Relaxed point defects in InGa3N4 (Cm)

Each is one defect in a periodic cell, named by the atoms that it adds and removes. Nearby atoms may have rearranged, and its site needn't be the most stable one. Unless it was free, the lattice is the bulk crystal's, which may come from another functional.

N in place of one Ga atom (Ga26In9N37, charge -4), loosely relaxed in r2SCAN:
72
Lattice="0 -9.7983 0 9.4129 0 5.0261 -8.6813 -4.8991 5.0246" pbc="T T T"
In 0.107 -9.801 0.108
N -1.523 -6.511 1.414
N -1.522 -3.29 1.437
N -1.521 -9.8 1.48
Ga -1.318 -8.142 2.547
Ga 4.694 -6.542 2.537
Ga -1.298 -4.918 2.527
Ga -1.427 -1.663 2.497
Ga 4.624 -9.809 2.675
Ga -4.596 -8.179 2.84
Ga -4.61 -11.429 2.862
Ga 1.42 -6.5 2.936
Ga -4.572 -4.911 2.908
Ga 1.513 -3.235 2.913
N 0.694 -10.225 3.383
N -5.607 -9.803 3.447
N -5.561 -6.562 3.408
N -5.557 -3.251 3.434
N 6.543 -9.797 3.514
N 6.476 -6.528 3.471
N 0.469 -4.785 3.478
N 6.487 -3.268 3.482
N 0.096 -7.603 3.641
N 0.272 -1.792 3.558
N -2.882 -11.453 3.736
N 1.9 -9.999 3.713
N -2.878 -8.186 3.704
N 3.192 -6.572 3.74
N -2.81 -4.914 3.726
N 3.253 -3.247 3.751
In 3.333 -8.428 4.793
In 3.375 -11.217 4.859
In -8.639 -11.427 5.017
In -2.621 -9.799 5
In -8.629 -8.167 5.033
In -2.572 -6.569 5.015
In 3.395 -4.918 5.021
In -2.642 -3.289 5.038
Ga -5.768 -6.511 5.437
Ga -5.807 -13.082 5.479
Ga -5.813 -9.796 5.461
Ga 6.22 -9.783 5.473
Ga 0.194 -8.119 5.453
Ga 6.208 -6.543 5.468
Ga 0.193 -4.911 5.483
Ga 6.206 -3.271 5.464
Ga 0.173 -11.484 5.594
N -6.633 -4.91 5.783
N -6.763 -11.42 6.026
N -0.758 -9.804 6.034
N -6.739 -8.152 6.015
N 5.266 -8.154 5.977
N 5.273 -4.902 6.013
N 5.286 -1.644 5.999
N -0.767 -6.492 6.124
N -0.788 -3.302 6.076
N 1.884 -8.154 6.446
N -4.137 -13.07 6.515
N 1.883 -11.475 6.497
N -4.139 -9.803 6.494
N -4.112 -6.525 6.494
N 1.879 -4.903 6.493
Ga 2.052 -9.793 7.491
Ga -3.957 -8.151 7.543
Ga 2.06 -6.552 7.543
Ga 2.069 -3.281 7.571
Ga -1.192 -9.791 7.947
Ga -1.186 -13.093 7.99
Ga -1.169 -6.504 8
N 0.569 -9.79 8.739
N 0.57 -13.082 8.784
N 0.587 -6.522 8.794

N in place of one Ga atom (Ga26In9N37, charge +3, atomic moments summing to 0.7 μB), loosely relaxed in r2SCAN:
72
Lattice="0 -9.7983 0 9.4129 0 5.0261 -8.6813 -4.8991 5.0246" pbc="T T T"
In 0.02 -6.508 0.014
In 0.013 -3.286 0.014
N 1.758 -0.003 0.945
N -1.514 -6.538 1.469
N -1.518 -3.262 1.472
N -1.503 -9.801 1.573
N 4.174 -9.806 2.247
Ga -1.352 -4.9 2.535
Ga -1.366 -11.468 2.584
Ga -1.365 -8.131 2.58
Ga 4.682 -6.475 2.63
Ga 4.677 -3.291 2.622
Ga 1.282 -9.805 2.815
Ga -4.616 -11.434 2.927
Ga -4.617 -8.173 2.923
Ga 1.429 -6.528 2.918
Ga -4.589 -4.903 2.895
Ga 1.429 -3.28 2.92
N 3.397 -9.807 3.37
N 0.443 -11.441 3.488
N -5.613 -9.803 3.477
N 0.444 -8.166 3.485
N -5.607 -6.527 3.462
N 6.451 -6.547 3.469
N 0.422 -4.904 3.47
N -5.606 -3.28 3.465
N 6.447 -3.26 3.469
N 6.834 -9.807 3.688
N 3.174 -6.533 3.737
N -2.856 -4.902 3.725
N 3.173 -3.265 3.739
N -2.884 -11.476 3.799
N -2.885 -8.123 3.793
In 3.436 -8.191 4.947
In -2.623 -9.797 5.023
In 9.279 -9.8 4.966
In 3.379 -4.898 5.045
In 3.43 -1.612 4.957
In -2.685 -6.473 5.067
In -2.683 -3.33 5.067
Ga -6.013 -13.106 5.387
Ga -6.015 -6.499 5.384
Ga 0.184 -11.431 5.481
Ga -5.831 -9.799 5.462
Ga 0.187 -8.177 5.478
Ga 6.217 -6.54 5.494
Ga 0.166 -4.906 5.472
Ga 6.215 -3.27 5.493
Ga 6.24 -9.805 5.598
N -6.753 -11.444 6.034
N 5.256 -11.428 6.027
N -0.758 -9.803 6.023
N -6.762 -8.158 6.033
N 5.26 -8.181 6.025
N -0.791 -6.544 6.019
N 5.267 -4.905 6.011
N -0.794 -3.268 6.021
N 1.903 -11.409 6.426
N 1.907 -8.189 6.418
N -4.162 -9.787 6.497
N 1.843 -4.898 6.478
N -4.279 -13.505 6.642
N -4.289 -6.12 6.639
Ga 2.041 -9.797 7.538
Ga 2.05 -6.543 7.508
Ga 2.049 -3.256 7.513
Ga -1.158 -13.014 7.935
Ga -1.206 -9.802 7.928
Ga -1.158 -6.598 7.931
N 0.586 -13.019 8.747
N 0.542 -9.797 8.745
N 0.585 -6.577 8.742

N in place of one Ga atom (Ga26In9N37, charge +1, atomic moments summing to 0.8 μB), loosely relaxed in r2SCAN:
72
Lattice="0 -9.7983 0 9.4129 0 5.0261 -8.6813 -4.8991 5.0246" pbc="T T T"
N 1.7 -0.005 0.911
N -1.512 -6.537 1.472
N -1.515 -3.263 1.473
N -1.525 -9.801 1.589
N 4.223 -9.8 2.283
Ga -1.349 -4.9 2.541
Ga -1.366 -11.459 2.587
Ga -1.367 -8.141 2.585
Ga 4.683 -6.545 2.602
Ga 4.683 -3.244 2.599
Ga 1.315 -9.804 2.802
Ga -4.607 -11.44 2.928
Ga -4.607 -8.165 2.928
Ga 1.433 -6.535 2.92
Ga -4.581 -4.904 2.907
Ga 1.434 -3.274 2.92
N 3.31 -9.802 3.354
N 0.439 -11.442 3.489
N -5.607 -9.803 3.483
N 0.437 -8.165 3.487
N -5.599 -6.527 3.467
N 6.454 -6.549 3.469
N 0.43 -4.904 3.475
N -5.597 -3.281 3.47
N 6.454 -3.257 3.469
N 6.766 -9.803 3.675
N 3.181 -6.542 3.739
N -2.844 -4.902 3.739
N 3.183 -3.259 3.738
N -2.88 -11.487 3.814
N -2.881 -8.111 3.813
In 9.204 -9.799 4.922
In 3.455 -8.227 4.927
In 3.451 -1.576 4.929
In -8.658 -11.421 5.031
In -2.625 -9.798 5.03
In -8.659 -8.178 5.033
In 3.399 -4.899 5.031
In -2.693 -6.465 5.113
In -2.694 -3.337 5.111
Ga -5.993 -13.128 5.418
Ga -5.993 -6.478 5.416
Ga 0.189 -11.438 5.484
Ga -5.833 -9.802 5.476
Ga 6.247 -9.804 5.523
Ga 0.191 -8.168 5.482
Ga 6.219 -6.547 5.489
Ga 0.173 -4.903 5.483
Ga 6.217 -3.261 5.488
N -0.783 -13.066 6.032
N -6.762 -11.443 6.034
N 5.26 -11.429 6.037
N -0.753 -9.803 6.025
N -6.763 -8.163 6.034
N 5.263 -8.177 6.038
N -0.78 -6.54 6.032
N 5.278 -4.904 6.019
N 1.92 -11.405 6.411
N 1.922 -8.194 6.407
N -4.16 -9.796 6.508
N 1.864 -4.898 6.47
N -4.332 -13.458 6.599
N -4.332 -6.151 6.599
Ga 2.064 -13.048 7.514
Ga 2.044 -9.798 7.534
Ga 2.064 -6.548 7.511
Ga -1.212 -9.802 7.936
Ga -1.187 -13.085 7.967
Ga -1.183 -6.521 7.966
N 0.6 -12.999 8.72
N 0.545 -9.799 8.742
N 0.603 -6.601 8.721

N in place of one Ga atom (Ga26In9N37, charge -1, atomic moments summing to 0.8 μB), loosely relaxed in r2SCAN:
72
Lattice="0 -9.7983 0 9.4129 0 5.0261 -8.6813 -4.8991 5.0246" pbc="T T T"
In 0.014 -6.532 0.015
In 0.013 -3.263 0.017
In 0.022 -9.795 0.098
N 1.902 -6.542 1.015
N 1.9 -3.262 1.016
N -1.52 -9.796 1.519
N -1.536 -6.518 1.451
N -1.538 -3.277 1.452
N 2.317 -9.796 2.353
Ga -1.324 -4.898 2.533
Ga -1.367 -11.457 2.567
Ga 4.638 -9.798 2.593
Ga -1.369 -8.136 2.566
Ga 4.693 -6.541 2.557
Ga 4.693 -3.257 2.557
Ga -4.608 -11.422 2.889
Ga -4.606 -8.176 2.891
Ga -4.575 -4.902 2.911
Ga 1.424 -6.551 2.952
Ga 1.423 -3.25 2.954
N 1.505 -9.795 3.266
N -5.594 -13.062 3.453
N -5.627 -9.8 3.481
N 6.478 -9.801 3.53
N -5.595 -6.538 3.453
N 6.464 -6.538 3.491
N 0.453 -4.903 3.487
N 6.465 -3.266 3.491
N 0.233 -7.901 3.576
N 0.232 -1.903 3.577
N -2.829 -4.897 3.741
N -2.894 -11.433 3.754
N -2.89 -8.162 3.756
N 3.196 -6.618 3.769
N 3.197 -3.181 3.771
In 3.388 -11.198 4.907
In 3.387 -8.396 4.91
In -2.64 -9.797 5.036
In -2.593 -6.531 5.039
In 3.382 -4.899 5
In -2.589 -3.263 5.037
Ga -5.766 -12.996 5.423
Ga -5.768 -6.606 5.423
Ga 0.184 -11.449 5.48
Ga -5.845 -9.8 5.492
Ga 6.219 -9.798 5.519
Ga 0.184 -8.153 5.48
Ga 6.196 -6.537 5.488
Ga 0.187 -4.902 5.494
Ga 6.195 -3.262 5.488
N -6.652 -4.902 5.933
N -0.765 -9.801 6.039
N 5.258 -8.162 6.022
N 5.248 -4.901 6.02
N 5.256 -1.636 6.021
N -0.759 -13.087 6.102
N -0.76 -6.515 6.099
N -4.138 -13.069 6.507
N 1.895 -11.426 6.455
N -4.172 -9.798 6.523
N 1.891 -8.17 6.458
N -4.141 -6.527 6.507
N 1.878 -4.899 6.486
Ga 2.045 -13.056 7.533
Ga 2.023 -9.798 7.537
Ga 2.045 -6.54 7.534
Ga -1.196 -13.084 7.992
Ga -1.208 -9.801 7.952
Ga -1.193 -6.518 7.992
N 0.577 -13.086 8.789
N 0.545 -9.797 8.766
N 0.582 -6.507 8.793

N in place of one Ga atom (Ga26In9N37, charge -3, atomic moments summing to 0.7 μB), loosely relaxed in r2SCAN:
72
Lattice="0 -9.7983 0 9.4129 0 5.0261 -8.6813 -4.8991 5.0246" pbc="T T T"
In 0.102 -9.801 0.103
N -1.526 -6.513 1.411
N -1.523 -3.29 1.432
N -1.522 -9.8 1.481
Ga 4.696 -6.535 2.532
Ga -1.306 -4.918 2.526
Ga -1.428 -1.665 2.497
Ga -1.322 -8.139 2.551
Ga 4.659 -9.796 2.679
Ga -4.598 -8.175 2.846
Ga -4.613 -11.431 2.865
Ga 1.416 -6.497 2.93
Ga -4.574 -4.911 2.912
Ga 1.51 -3.245 2.91
N 0.698 -10.225 3.398
N -5.564 -6.56 3.417
N -5.56 -3.253 3.437
N -5.608 -9.801 3.45
N 6.542 -9.798 3.517
N 6.474 -6.527 3.468
N 0.462 -4.787 3.474
N 6.486 -3.268 3.48
N 0.102 -7.61 3.637
N 0.275 -1.801 3.553
N -2.883 -11.456 3.735
N -2.881 -8.183 3.714
N 3.192 -6.562 3.728
N -2.813 -4.915 3.728
N 3.25 -3.257 3.744
N 1.89 -9.998 3.76
In 3.338 -8.414 4.77
In 3.373 -11.244 4.854
In -8.642 -11.432 5.015
In -2.612 -9.804 4.996
In -8.631 -8.165 5.03
In -2.571 -6.565 5.019
In 3.396 -4.921 5.021
In -2.64 -3.29 5.038
Ga 0.202 -8.124 5.449
Ga -5.776 -6.5 5.448
Ga -5.813 -13.082 5.483
Ga -5.815 -9.794 5.46
Ga 6.218 -9.782 5.478
Ga 6.204 -6.544 5.466
Ga 0.193 -4.914 5.48
Ga 6.201 -3.27 5.463
Ga 0.181 -11.485 5.592
N -6.647 -4.903 5.805
N -6.765 -11.415 6.021
N -0.751 -9.804 6.033
N 5.254 -8.157 5.977
N -6.742 -8.15 6.013
N 5.271 -4.902 6.015
N 5.272 -1.638 5.995
N -0.764 -6.498 6.123
N -0.782 -3.301 6.075
N 1.903 -8.161 6.434
N -4.136 -13.071 6.52
N 1.897 -11.47 6.491
N -4.135 -9.798 6.483
N -4.111 -6.512 6.505
N 1.878 -4.906 6.488
Ga 2.052 -9.793 7.497
Ga -3.957 -8.15 7.542
Ga 2.065 -6.555 7.538
Ga 2.071 -3.283 7.569
Ga -1.192 -9.792 7.946
Ga -1.184 -13.09 7.988
Ga -1.166 -6.507 7.998
N 0.57 -9.791 8.741
N 0.571 -13.084 8.779
N 0.591 -6.523 8.788

N in place of one In atom (Ga27In8N37, charge +2), loosely relaxed in r2SCAN:
72
Lattice="0 -9.7983 0 9.4129 0 5.0261 -8.6813 -4.8991 5.0246" pbc="T T T"
In -0.001 -6.611 0.011
In -0.002 -3.18 0.01
N -1.219 -9.798 0.935
N 1.834 -9.799 0.986
N 1.867 -6.54 0.997
N 1.865 -3.262 0.997
N -1.525 -6.509 1.445
N -1.523 -3.285 1.446
Ga 4.571 -9.795 2.485
Ga -1.275 -8.106 2.472
Ga 4.662 -6.536 2.525
Ga -1.334 -4.898 2.535
Ga 4.663 -3.26 2.527
Ga -1.274 -1.687 2.473
Ga -4.589 -11.417 2.913
Ga 1.399 -9.801 2.874
Ga -4.59 -8.181 2.913
Ga 1.438 -6.534 2.923
Ga -4.578 -4.902 2.934
Ga 1.438 -3.272 2.923
N 6.341 -9.799 3.429
N -5.602 -13.066 3.489
N 0.413 -11.434 3.489
N -5.6 -9.8 3.486
N 0.415 -8.168 3.49
N -5.602 -6.532 3.493
N 6.469 -6.545 3.494
N 0.422 -4.903 3.501
N 6.469 -3.257 3.497
N -2.788 -11.386 3.649
N -2.79 -8.201 3.647
N 3.181 -6.54 3.749
N -2.826 -4.895 3.739
N 3.132 -9.798 3.771
N 3.181 -3.256 3.751
In -2.645 -13.031 4.998
In -2.635 -9.792 5.015
In -2.647 -6.557 4.999
In 3.382 -4.899 5.028
In 3.336 -11.435 5.072
In 3.333 -8.158 5.071
Ga 6.142 -9.797 5.369
Ga -5.9 -13.098 5.487
Ga 0.161 -11.435 5.515
Ga -5.863 -9.8 5.483
Ga 0.16 -8.163 5.515
Ga -5.898 -6.501 5.492
Ga 6.2 -6.528 5.49
Ga 0.164 -4.902 5.495
Ga 6.202 -3.273 5.491
N 5.274 -11.414 6.018
N -0.771 -9.8 6.047
N 5.27 -8.185 6.017
N 5.255 -4.901 6.036
N -0.774 -13.071 6.085
N -0.777 -6.528 6.085
N -4.182 -13.05 6.461
N -4.168 -9.797 6.486
N -4.18 -6.543 6.466
N 1.844 -4.899 6.508
N 1.811 -11.483 6.609
N 1.807 -8.108 6.61
Ga 2.027 -9.795 7.617
Ga 2.055 -6.438 7.626
Ga 2.06 -3.357 7.621
Ga -1.343 -13.114 7.943
Ga -1.342 -6.485 7.945
Ga -1.215 -9.799 7.958
N 0.528 -9.796 8.821
N 0.449 -13.515 9.077
N 0.444 -6.081 9.073
N 0.338 -4.896 9.823

N in place of one In atom (Ga27In8N37, charge -2), loosely relaxed in r2SCAN:
72
Lattice="0 -9.7983 0 9.4129 0 5.0261 -8.6813 -4.8991 5.0246" pbc="T T T"
In -0.007 -6.541 0.054
N -0.336 -8.871 0.407
N -1.408 -9.562 1.092
N -1.512 -3.266 1.433
N -1.56 -6.44 1.486
Ga -1.302 -8.104 2.45
Ga -1.263 -1.567 2.363
Ga 4.682 -6.543 2.518
Ga -1.357 -4.848 2.539
Ga 4.698 -3.288 2.524
Ga 4.581 -0.048 2.455
Ga 1.44 -9.822 2.831
Ga -4.588 -11.448 2.898
Ga -4.588 -8.186 2.883
Ga 1.433 -6.547 2.908
Ga -4.613 -4.916 2.927
Ga 1.441 -3.274 2.902
N -5.595 -6.572 3.449
N -5.615 -13.082 3.487
N -5.599 -9.82 3.464
N 0.421 -8.186 3.461
N 6.442 -6.547 3.486
N 0.421 -4.902 3.485
N 6.451 -3.298 3.474
N 0.428 -1.648 3.476
N -2.778 -11.388 3.62
N -2.811 -8.187 3.659
N 3.184 -6.532 3.724
N -2.858 -4.87 3.746
N 3.192 -3.271 3.729
N 3.165 -9.838 3.77
In -2.629 -13.006 4.996
In -2.624 -9.797 4.988
In 3.376 -8.177 5.014
In -2.635 -6.549 4.982
In 3.369 -4.901 5.036
In 3.341 -11.461 5.081
Ga 6.209 -9.796 5.349
Ga -5.889 -13.134 5.495
Ga 0.182 -11.464 5.498
Ga -5.849 -9.821 5.473
Ga 0.193 -8.188 5.472
Ga -5.864 -6.556 5.461
Ga 6.204 -6.517 5.485
Ga 0.174 -4.924 5.493
Ga 6.222 -3.271 5.467
N -6.79 -11.446 6.018
N -0.765 -9.823 6.029
N -6.801 -8.208 6.015
N 5.267 -8.173 5.99
N -0.773 -6.562 5.992
N 5.248 -4.891 6.029
N 5.28 -1.623 6.004
N -6.587 -4.965 6.092
N -0.771 -3.291 6.076
N -4.141 -6.611 6.447
N -4.151 -13.047 6.466
N -4.151 -9.817 6.464
N 1.866 -8.205 6.488
N 1.847 -4.932 6.498
N 1.816 -11.539 6.601
Ga 2.017 -9.833 7.573
Ga 1.982 -6.547 7.608
Ga 1.944 -3.423 7.73
Ga -1.176 -6.54 7.949
Ga -1.298 -13.151 7.989
Ga -1.202 -9.816 7.959
N -2.332 -4.961 8.414
N 0.512 -6.469 8.744
N 0.539 -9.814 8.793
N 0.312 -13.28 9.082
In 0.745 -8.043 10.008

N in place of one In atom (Ga27In8N37, charge +1, atomic moments summing to 0.8 μB), loosely relaxed in r2SCAN:
72
Lattice="0 -9.7983 0 9.4129 0 5.0261 -8.6813 -4.8991 5.0246" pbc="T T T"
In 0.002 -6.628 0.007
In 0 -3.164 0.005
N -1.271 -9.797 0.945
N 1.88 -9.799 1.011
N 1.87 -6.537 0.998
N 1.868 -3.264 0.998
N -1.522 -6.516 1.444
N -1.521 -3.278 1.444
Ga -1.27 -8.152 2.434
Ga -1.271 -1.641 2.434
Ga 4.58 -9.797 2.491
Ga 4.677 -6.538 2.534
Ga -1.337 -4.897 2.529
Ga 4.676 -3.258 2.535
Ga -4.591 -11.424 2.912
Ga 1.419 -9.8 2.876
Ga -4.591 -8.175 2.912
Ga 1.435 -6.536 2.92
Ga -4.591 -4.901 2.934
Ga 1.434 -3.269 2.92
N 6.33 -9.798 3.423
N -5.606 -13.065 3.493
N 0.417 -11.431 3.486
N -5.599 -9.8 3.487
N 0.418 -8.171 3.487
N -5.607 -6.535 3.495
N 6.473 -6.543 3.494
N 0.422 -4.902 3.496
N 6.472 -3.257 3.494
N -2.783 -11.384 3.638
N -2.783 -8.206 3.636
N -2.832 -4.896 3.735
N 3.14 -9.799 3.788
N 3.182 -6.539 3.751
N 3.18 -3.257 3.751
In -2.64 -13.029 4.994
In -2.638 -9.794 5.012
In -2.641 -6.56 4.994
In 3.375 -4.898 5.038
In 3.339 -11.44 5.082
In 3.338 -8.155 5.081
Ga 6.165 -9.799 5.374
Ga -5.889 -13.1 5.497
Ga 0.158 -11.437 5.506
Ga -5.862 -9.799 5.488
Ga 0.158 -8.162 5.507
Ga -5.889 -6.5 5.5
Ga 6.2 -6.53 5.49
Ga 0.16 -4.902 5.492
Ga 6.201 -3.271 5.489
N 5.268 -11.418 6.02
N -0.773 -9.8 6.046
N 5.267 -8.182 6.019
N 5.253 -4.9 6.036
N -0.776 -13.07 6.073
N -0.777 -6.53 6.073
N -4.172 -13.043 6.463
N -4.165 -9.797 6.49
N -4.172 -6.551 6.466
N 1.837 -4.898 6.512
N 1.801 -11.486 6.615
N 1.8 -8.104 6.616
Ga 2.023 -9.795 7.617
Ga 2.019 -6.431 7.659
Ga 2.02 -3.362 7.657
Ga -1.313 -13.126 7.956
Ga -1.215 -9.799 7.961
Ga -1.313 -6.471 7.956
N 0.529 -9.797 8.828
N 0.41 -13.494 9.038
N 0.407 -6.099 9.036
N 0.352 -4.896 9.829

N in place of one In atom (Ga27In8N37, charge -1, atomic moments summing to 0.7 μB), loosely relaxed in r2SCAN:
72
Lattice="0 -9.7983 0 9.4129 0 5.0261 -8.6813 -4.8991 5.0246" pbc="T T T"
In 0.008 -6.533 0.029
N -0.306 -8.954 0.384
N -1.387 -9.605 1.086
N -1.507 -3.24 1.429
N -1.537 -6.461 1.467
Ga -1.268 -1.578 2.401
Ga -1.313 -8.106 2.477
Ga 4.682 -6.545 2.528
Ga -1.346 -4.847 2.526
Ga 4.691 -3.281 2.53
Ga 4.587 -0.049 2.458
Ga 1.446 -9.81 2.835
Ga -4.589 -11.44 2.899
Ga -4.596 -8.183 2.884
Ga 1.431 -6.542 2.908
Ga -4.608 -4.917 2.928
Ga 1.44 -3.27 2.895
N -5.598 -6.566 3.448
N -5.612 -13.076 3.492
N 0.421 -11.432 3.469
N -5.598 -9.817 3.469
N 0.421 -8.182 3.455
N 6.457 -6.556 3.487
N 0.423 -4.896 3.484
N 6.453 -3.3 3.475
N -2.779 -11.378 3.63
N -2.821 -8.181 3.667
N 3.181 -6.529 3.736
N -2.846 -4.869 3.733
N 3.184 -3.268 3.737
N 3.164 -9.834 3.767
In -2.628 -13.015 5
In -2.633 -9.785 5.004
In 3.382 -8.179 5.016
In -2.638 -6.538 4.99
In 3.366 -4.898 5.044
In 3.346 -11.455 5.079
Ga 6.194 -9.798 5.339
Ga -5.883 -13.131 5.502
Ga 0.173 -11.459 5.498
Ga -5.853 -9.819 5.478
Ga 0.191 -8.187 5.465
Ga -5.871 -6.548 5.458
Ga 6.205 -6.52 5.485
Ga 0.172 -4.924 5.491
Ga 6.218 -3.27 5.465
N -6.793 -11.451 6.018
N -0.766 -9.82 6.025
N -6.803 -8.203 6.011
N 5.275 -8.178 5.992
N -0.77 -6.563 5.992
N 5.251 -4.891 6.03
N 5.281 -1.62 6.008
N -6.656 -4.957 6.06
N -0.766 -3.29 6.079
N -4.154 -6.603 6.444
N -4.151 -13.05 6.467
N -4.158 -9.817 6.476
N 1.862 -8.2 6.487
N 1.842 -4.916 6.513
N 1.812 -11.535 6.602
Ga 2.023 -9.823 7.573
Ga 1.98 -6.545 7.612
Ga 1.97 -3.403 7.719
Ga -1.176 -6.548 7.944
Ga -1.311 -13.163 7.981
Ga -1.208 -9.818 7.951
N -2.329 -4.971 8.411
N 0.536 -9.815 8.781
N 0.512 -6.441 8.766
N 0.335 -13.344 9.083
In 0.75 -8.053 9.994

N in place of one In atom (Ga27In8N37, charge +3, atomic moments summing to 0.7 μB), loosely relaxed in r2SCAN:
72
Lattice="0 -9.7983 0 9.4129 0 5.0261 -8.6813 -4.8991 5.0246" pbc="T T T"
In -0.014 -6.593 0.017
In -0.016 -3.198 0.015
N -1.188 -9.798 0.924
N 1.857 -6.536 0.995
N 1.856 -3.265 0.993
N 2.017 -9.799 1.096
N -1.533 -6.506 1.442
N -1.532 -3.288 1.443
Ga 4.594 -9.795 2.498
Ga -1.286 -8.097 2.471
Ga 4.667 -6.527 2.534
Ga -1.341 -4.897 2.535
Ga 4.667 -3.265 2.534
Ga -1.287 -1.697 2.473
Ga -4.592 -11.414 2.914
Ga -4.592 -8.184 2.912
Ga 1.433 -6.528 2.924
Ga -4.582 -4.901 2.927
Ga 1.432 -3.277 2.923
Ga 1.39 -9.801 2.961
N 6.364 -9.799 3.44
N -5.608 -13.067 3.491
N 0.406 -11.437 3.487
N -5.6 -9.799 3.487
N 0.409 -8.165 3.489
N -5.607 -6.533 3.493
N 6.469 -6.54 3.498
N 0.415 -4.902 3.496
N 6.467 -3.263 3.497
N -2.793 -11.386 3.649
N -2.794 -8.203 3.647
N 3.178 -6.541 3.744
N -2.835 -4.894 3.739
N 3.176 -3.253 3.743
N 3.148 -9.797 3.777
In -2.636 -13.033 4.992
In -2.639 -9.794 5.018
In -2.639 -6.554 4.991
In 3.377 -4.896 5.019
In 3.339 -11.446 5.073
In 3.338 -8.146 5.073
Ga 6.103 -9.801 5.373
Ga -5.848 -13.027 5.473
Ga 0.155 -11.433 5.516
Ga -5.863 -9.8 5.48
Ga 0.155 -8.166 5.517
Ga -5.849 -6.571 5.473
Ga 6.192 -6.523 5.492
Ga 0.162 -4.902 5.487
Ga 6.194 -3.279 5.491
N 5.269 -11.42 6.022
N -0.774 -9.8 6.045
N 5.27 -8.181 6.02
N 5.243 -4.901 6.033
N -0.771 -13.071 6.08
N -0.775 -6.529 6.079
N -4.166 -13.049 6.472
N -4.172 -9.795 6.488
N -4.169 -6.541 6.472
N 1.839 -4.899 6.499
N 1.807 -11.481 6.606
N 1.805 -8.11 6.606
Ga 2.031 -9.795 7.614
Ga 2.058 -6.438 7.604
Ga 2.061 -3.356 7.6
Ga -1.369 -13.099 7.916
Ga -1.367 -6.502 7.919
Ga -1.216 -9.8 7.953
N 0.528 -9.796 8.811
N 0.454 -13.528 9.087
N 0.44 -6.068 9.08
N 0.231 -4.896 9.765

Ga in place of one N atom (Ga28In9N35, charge +2), loosely relaxed in r2SCAN:
72
Lattice="0 -9.7983 0 9.4129 0 5.0261 -8.6813 -4.8991 5.0246" pbc="T T T"
In 0.025 -6.515 0.022
In -0.002 -3.264 0.008
N 1.902 -6.53 1.015
N 1.884 -3.239 1.019
N -1.447 -9.805 1.504
N -1.532 -6.525 1.454
N -1.531 -3.303 1.46
Ga -1.421 -8.125 2.528
Ga 4.678 -6.517 2.548
Ga -1.361 -4.921 2.533
Ga -1.49 -1.692 2.525
Ga 4.748 -3.316 2.566
Ga 0.972 -9.843 2.742
Ga 2.961 -1.211 2.822
Ga -4.609 -8.181 2.892
Ga 1.444 -6.573 2.921
Ga -4.599 -4.881 2.881
Ga 1.311 -3.307 2.933
Ga -4.618 -11.419 2.985
N -5.602 -6.533 3.4
N -5.609 -13.064 3.467
N -5.637 -9.784 3.483
N 0.371 -8.169 3.466
N 6.446 -6.525 3.472
N 0.422 -4.948 3.489
N 6.471 -3.271 3.484
N 0.214 -1.733 3.499
N -2.866 -4.896 3.731
N -2.905 -11.414 3.79
N -2.886 -8.16 3.761
N 3.188 -6.607 3.764
N 3.177 -3.09 3.753
In 3.457 -8.378 4.917
In -2.661 -6.518 5.019
In 3.361 -4.898 4.992
In -2.638 -3.263 5.016
In -2.635 -9.783 5.053
In 3.497 -11.29 5.277
Ga -5.957 -6.518 5.291
Ga -5.876 -13.068 5.46
Ga 0.15 -11.447 5.485
Ga -5.857 -9.788 5.489
Ga 6.269 -9.778 5.535
Ga 0.188 -8.187 5.472
Ga 6.201 -6.528 5.468
Ga 0.167 -4.912 5.494
Ga 6.224 -3.298 5.478
N -6.891 -4.877 5.878
N -0.765 -9.803 6.039
N 5.303 -8.166 6.03
N -0.787 -6.554 6.01
N 5.236 -4.896 5.991
N -0.783 -3.285 6.032
N 5.387 -1.64 6.106
N 1.902 -8.193 6.405
N -4.179 -13.06 6.511
N 1.832 -11.42 6.499
N -4.185 -9.783 6.517
N 1.858 -4.888 6.466
N -4.223 -6.458 6.579
Ga 2.046 -13.067 7.55
Ga 2.052 -6.556 7.466
Ga -3.674 -14.535 7.591
Ga 2.005 -9.772 7.564
Ga -1.16 -12.992 7.935
Ga -1.163 -6.586 7.924
Ga -1.199 -9.809 7.952
N -2.054 -14.694 8.56
N 0.556 -12.997 8.731
N 0.581 -6.584 8.7
N 0.533 -9.791 8.771
In 0.649 -4.894 9.91
